Relaxed structures: Cmcm Sr2Ta2O7(010) on Fm-3m MgO(100)

3 cells of Sr2Ta2O7(010) on 8 of MgO(100), with [001] along [011]; the film is strained by +4.0% and −0.2% in the plane and −1.2% along its normal. The learned potential PET-MAD placed the film on the substrate, for up to three pairs of terminations. DFT then relaxed up to 6 Å on each side of the interface, with the rest of the substrate held and the rest of the film rigid, and the same atoms of each slab alone.

The interface (72 Mg, 156 O, 24 Sr and 24 Ta atoms), relaxed in r2SCAN+rVV10:
276
Lattice="5.9181 0 0 0 11.8363 0 0 0 57.6" pbc="T T F"
Mg 2.956 0 7.117
Mg 5.915 0 7.117
O 1.477 1.479 7.101
O 4.436 1.479 7.101
Mg 2.956 2.959 7.117
Mg 5.915 2.959 7.117
O 1.477 4.438 7.101
O 4.436 4.438 7.101
Mg 2.956 5.918 7.117
Mg 5.915 5.918 7.117
O 1.477 7.397 7.101
O 4.436 7.397 7.101
Mg 2.956 8.877 7.117
Mg 5.915 8.877 7.117
O 1.477 10.357 7.101
O 4.436 10.357 7.101
O 2.956 0 9.224
O 5.915 0 9.224
Mg 1.477 1.479 9.206
Mg 4.436 1.479 9.206
O 2.956 2.959 9.224
O 5.915 2.959 9.224
Mg 1.477 4.439 9.206
Mg 4.436 4.439 9.206
O 2.956 5.918 9.224
O 5.915 5.918 9.224
Mg 1.477 7.397 9.206
Mg 4.436 7.397 9.206
O 2.956 8.877 9.224
O 5.915 8.877 9.224
Mg 1.477 10.357 9.206
Mg 4.436 10.357 9.206
Mg 2.957 0 11.3
Mg 5.916 0 11.3
O 1.478 1.479 11.318
O 4.437 1.479 11.318
Mg 2.957 2.959 11.3
Mg 5.916 2.959 11.3
O 1.478 4.438 11.318
O 4.437 4.438 11.318
Mg 2.957 5.918 11.3
Mg 5.916 5.918 11.3
O 1.478 7.397 11.318
O 4.437 7.397 11.318
Mg 2.957 8.877 11.3
Mg 5.916 8.877 11.3
O 1.478 10.356 11.318
O 4.437 10.356 11.318
O 0 0 13.4
O 2.959 0 13.4
Mg 1.48 1.48 13.4
Mg 4.439 1.48 13.4
O 0 2.959 13.4
O 2.959 2.959 13.4
Mg 1.48 4.439 13.4
Mg 4.439 4.439 13.4
O 0 5.918 13.4
O 2.959 5.918 13.4
Mg 1.48 7.398 13.4
Mg 4.439 7.398 13.4
O 0 8.877 13.4
O 2.959 8.877 13.4
Mg 1.48 10.357 13.4
Mg 4.439 10.357 13.4
Mg 0 0 15.492
Mg 2.959 0 15.492
O 1.48 1.48 15.492
O 4.439 1.48 15.492
Mg 0 2.959 15.492
Mg 2.959 2.959 15.492
O 1.48 4.439 15.492
O 4.439 4.439 15.492
Mg 0 5.918 15.492
Mg 2.959 5.918 15.492
O 1.48 7.398 15.492
O 4.439 7.398 15.492
Mg 0 8.877 15.492
Mg 2.959 8.877 15.492
O 1.48 10.357 15.492
O 4.439 10.357 15.492
O 0 0 17.585
O 2.959 0 17.585
Mg 1.48 1.48 17.585
Mg 4.439 1.48 17.585
O 0 2.959 17.585
O 2.959 2.959 17.585
Mg 1.48 4.439 17.585
Mg 4.439 4.439 17.585
O 0 5.918 17.585
O 2.959 5.918 17.585
Mg 1.48 7.398 17.585
Mg 4.439 7.398 17.585
O 0 8.877 17.585
O 2.959 8.877 17.585
Mg 1.48 10.357 17.585
Mg 4.439 10.357 17.585
Mg 2.962 0 19.646
Mg 5.913 0 19.646
O 1.478 1.499 19.658
O 4.438 1.496 19.659
Mg 2.963 2.983 19.686
Mg 5.912 2.983 19.687
O 1.478 4.452 19.721
O 4.437 4.452 19.71
Mg 2.96 5.918 19.724
Mg 5.914 5.918 19.724
O 1.478 7.385 19.721
O 4.437 7.385 19.71
Mg 2.963 8.853 19.687
Mg 5.912 8.853 19.687
O 1.478 10.337 19.658
O 4.438 10.339 19.659
O 2.963 -0.001 21.665
O 5.91 -0.001 21.665
Mg 1.477 1.512 21.703
Mg 4.436 1.496 21.734
Mg 1.478 10.323 21.705
Mg 4.436 10.339 21.735
O 2.973 2.963 21.802
O 5.9 2.963 21.803
O 2.973 8.873 21.804
O 5.9 8.873 21.805
Mg 1.477 4.441 21.877
Mg 4.436 4.436 21.873
O 2.976 5.918 21.898
O 5.896 5.918 21.899
Mg 1.477 7.395 21.878
Mg 4.436 7.4 21.875
Mg 0.055 0 23.624
Mg 2.9 0.001 23.627
O 1.478 1.418 23.742
O 1.478 10.419 23.745
O 4.434 1.362 23.874
Mg 2.919 2.86 23.948
O 4.434 10.475 23.879
Mg 0.034 2.859 23.956
O 1.477 4.376 23.954
O 1.477 7.458 23.956
Mg 0.034 8.976 23.96
Mg 2.919 8.975 23.953
O 4.432 4.335 24.142
Mg 0.04 5.917 24.071
Mg 2.911 5.917 24.074
O 4.433 7.497 24.144
O 0.029 2.124 26.156
O 2.91 2.107 26.191
O 0.034 5.912 26.194
O 2.899 5.913 26.218
O 0.029 9.699 26.156
O 2.91 9.713 26.19
Sr 4.453 11.829 26.248
Sr 4.439 4.011 26.676
Sr 4.44 7.812 26.678
Ta 1.459 1.993 27.304
Ta 1.458 9.828 27.304
Ta 1.459 5.911 27.356
O 1.413 11.829 27.552
O 1.433 3.955 27.752
O 1.43 7.867 27.753
O 2.866 1.94 29.006
O 5.847 1.949 28.976
O 2.883 5.913 29.01
O 5.82 5.909 28.97
O 2.866 9.883 29.005
O 5.847 9.872 28.976
Ta 4.378 1.955 30.186
Ta 4.377 5.91 30.208
Ta 4.378 9.866 30.186
Sr 1.427 11.829 30.226
Sr 1.435 3.917 30.271
Sr 1.434 7.904 30.272
O 4.358 3.932 30.402
O 4.359 7.89 30.402
O 4.366 11.829 30.433
O 2.88 1.962 31.683
O 5.836 1.969 31.686
O 2.88 5.908 31.683
O 5.836 5.914 31.686
O 2.88 9.853 31.683
O 5.836 9.859 31.686
O 1.398 3.938 32.944
O 1.398 7.884 32.944
O 1.398 11.829 32.944
Sr 4.36 3.938 33.093
Sr 4.36 7.883 33.093
Sr 4.36 11.829 33.093
Ta 1.401 1.964 33.18
Ta 1.401 5.91 33.18
Ta 1.401 9.855 33.18
O 5.823 1.947 34.372
O 2.899 1.982 34.372
O 2.899 5.927 34.372
O 5.823 5.893 34.372
O 5.823 9.838 34.372
O 2.899 9.872 34.372
O 4.36 3.939 35.667
O 4.36 7.884 35.667
O 4.36 11.829 35.667
Ta 4.36 1.967 35.98
Ta 4.36 5.912 35.98
Ta 4.36 9.858 35.98
O 2.987 1.95 37.244
O 5.734 1.98 37.243
O 2.987 5.896 37.244
O 5.734 5.926 37.243
O 2.987 9.841 37.244
O 5.734 9.871 37.243
Sr 1.403 3.938 37.377
Sr 1.403 7.883 37.377
Sr 1.403 11.829 37.377
Sr 4.362 1.965 39.413
Sr 4.362 5.91 39.413
Sr 4.362 9.855 39.413
O 0.03 3.921 39.548
O 0.03 7.867 39.548
O 0.03 11.812 39.548
O 2.775 0.007 39.552
O 2.775 3.953 39.552
O 2.775 7.898 39.552
Ta 1.401 3.936 40.814
Ta 1.401 7.881 40.814
Ta 1.401 11.826 40.814
O 1.401 1.964 41.125
O 1.401 5.91 41.125
O 1.401 9.855 41.125
O 5.859 0.007 42.423
O 2.862 3.921 42.423
O 5.859 3.952 42.423
O 2.862 7.866 42.423
O 5.859 7.898 42.423
O 2.862 11.812 42.423
Ta 4.361 3.938 43.615
Ta 4.361 7.883 43.615
Ta 4.361 11.829 43.615
Sr 1.401 1.964 43.699
Sr 1.401 5.909 43.699
Sr 1.401 9.855 43.699
O 4.359 1.965 43.849
O 4.359 5.91 43.849
O 4.359 9.856 43.849
O 2.88 3.935 45.11
O 5.836 3.941 45.112
O 2.88 7.88 45.11
O 5.836 7.887 45.112
O 2.88 11.826 45.11
O 5.836 11.832 45.112
O 1.398 1.965 46.37
O 1.398 5.911 46.37
O 1.398 9.856 46.37
Sr 4.374 1.965 46.551
Ta 1.407 3.937 46.597
Sr 4.374 5.91 46.551
Ta 1.407 7.883 46.597
Sr 4.374 9.856 46.551
Ta 1.407 11.828 46.597
O 2.875 3.939 47.812
O 5.849 3.937 47.808
O 2.875 7.884 47.812
O 5.849 7.882 47.808
O 2.875 11.83 47.812
O 5.849 11.827 47.808
O 4.366 1.965 49.127
O 4.366 5.91 49.127
O 4.366 9.855 49.127
Ta 4.371 3.936 49.518
Ta 4.371 7.881 49.518
Ta 4.371 11.827 49.518
Sr 1.416 1.965 50.086
Sr 1.416 5.911 50.086
Sr 1.416 9.856 50.086
O 2.894 3.935 50.6
O 5.848 3.934 50.598
O 2.894 7.88 50.6
O 5.848 7.88 50.598
O 2.894 11.826 50.6
O 5.848 11.825 50.598

The strained slab of Cmcm Sr2Ta2O7(010) alone (84 O, 24 Sr and 24 Ta atoms), relaxed in r2SCAN+rVV10:
132
Lattice="5.9181 0 0 0 11.8363 0 0 0 38.4" pbc="T T F"
O 2.402 1.959 6.939
O 2.402 5.905 6.94
O 2.402 9.849 6.939
O 5.38 1.959 7.175
O 5.379 5.904 7.175
O 5.379 9.85 7.175
Sr 3.778 3.932 7.527
Sr 3.779 7.877 7.531
Sr 3.778 11.822 7.526
Ta 1.002 1.959 8.134
Ta 1.002 5.904 8.134
Ta 1.002 9.85 8.134
O 1.209 3.931 8.521
O 1.207 7.877 8.522
O 1.21 11.822 8.521
O 2.924 1.959 9.746
O 2.924 5.906 9.746
O 2.925 9.849 9.746
O 5.867 1.957 9.959
O 5.867 5.903 9.959
O 5.867 9.849 9.959
Ta 4.275 1.958 11.063
Sr 1.293 3.931 11.105
Ta 4.275 5.904 11.063
Sr 1.294 7.877 11.104
Ta 4.276 9.849 11.063
Sr 1.296 11.822 11.104
O 4.3 3.931 11.274
O 4.301 7.876 11.275
O 4.299 11.822 11.275
O 2.844 1.955 12.549
O 2.844 5.9 12.549
O 2.844 9.846 12.549
O 5.799 1.961 12.551
O 5.799 5.907 12.551
O 5.799 9.852 12.551
O 1.361 3.931 13.809
O 1.361 7.876 13.809
O 1.361 11.822 13.809
Ta 1.365 1.957 14.045
Sr 4.324 3.931 13.958
Ta 1.365 5.902 14.045
Sr 4.324 7.876 13.958
Ta 1.365 9.848 14.045
Sr 4.324 11.821 13.958
O 5.787 1.94 15.237
O 2.862 1.974 15.237
O 2.862 5.92 15.237
O 5.787 5.885 15.237
O 5.787 9.831 15.237
O 2.862 9.865 15.237
O 4.324 3.931 16.532
O 4.324 7.877 16.532
O 4.324 11.822 16.532
Ta 4.324 1.959 16.845
Ta 4.324 5.905 16.845
Ta 4.324 9.85 16.845
O 2.951 1.943 18.109
O 5.697 1.973 18.108
O 2.951 5.889 18.109
O 5.697 5.918 18.108
O 2.951 9.834 18.109
O 5.697 9.864 18.108
Sr 1.366 3.931 18.243
Sr 1.366 7.876 18.243
Sr 1.366 11.822 18.243
Sr 4.325 1.957 20.278
Sr 4.325 5.903 20.278
Sr 4.325 9.848 20.278
O 2.739 0 20.417
O 2.739 3.946 20.417
O 5.912 3.914 20.413
O 2.739 7.891 20.417
O 5.912 7.859 20.413
O 5.912 11.805 20.413
Ta 1.365 3.928 21.679
Ta 1.365 7.874 21.679
Ta 1.365 11.819 21.679
O 1.364 1.957 21.991
O 1.364 5.903 21.991
O 1.364 9.848 21.991
O 5.822 -0.001 23.288
O 2.826 3.914 23.288
O 5.822 3.945 23.288
O 2.826 7.859 23.288
O 5.822 7.89 23.288
O 2.826 11.805 23.288
Ta 4.324 3.931 24.48
Ta 4.324 7.876 24.48
Ta 4.324 11.821 24.48
Sr 1.365 1.956 24.564
Sr 1.365 5.902 24.564
Sr 1.365 9.847 24.564
O 4.323 1.958 24.715
O 4.323 5.903 24.715
O 4.323 9.849 24.715
O 2.844 3.928 25.975
O 5.799 3.934 25.977
O 2.844 7.873 25.975
O 5.799 7.879 25.977
O 2.844 11.819 25.975
O 5.799 11.825 25.977
O 1.361 1.958 27.236
O 1.361 5.904 27.236
O 1.361 9.849 27.236
Sr 4.338 1.958 27.416
Sr 4.338 5.903 27.416
Sr 4.338 9.849 27.416
Ta 1.371 3.93 27.463
Ta 1.371 7.875 27.463
Ta 1.371 11.821 27.463
O 2.838 3.932 28.677
O 5.813 3.929 28.674
O 2.838 7.877 28.677
O 5.813 7.875 28.674
O 2.838 11.823 28.677
O 5.813 11.82 28.674
O 4.33 1.957 29.992
O 4.33 5.903 29.992
O 4.33 9.848 29.992
Ta 4.335 3.929 30.383
Ta 4.335 7.874 30.383
Ta 4.335 11.819 30.383
Sr 1.379 1.958 30.951
Sr 1.379 5.904 30.951
Sr 1.379 9.849 30.951
O 2.858 3.928 31.465
O 5.811 3.927 31.463
O 2.858 7.873 31.465
O 5.811 7.873 31.463
O 2.858 11.818 31.465
O 5.811 11.818 31.463
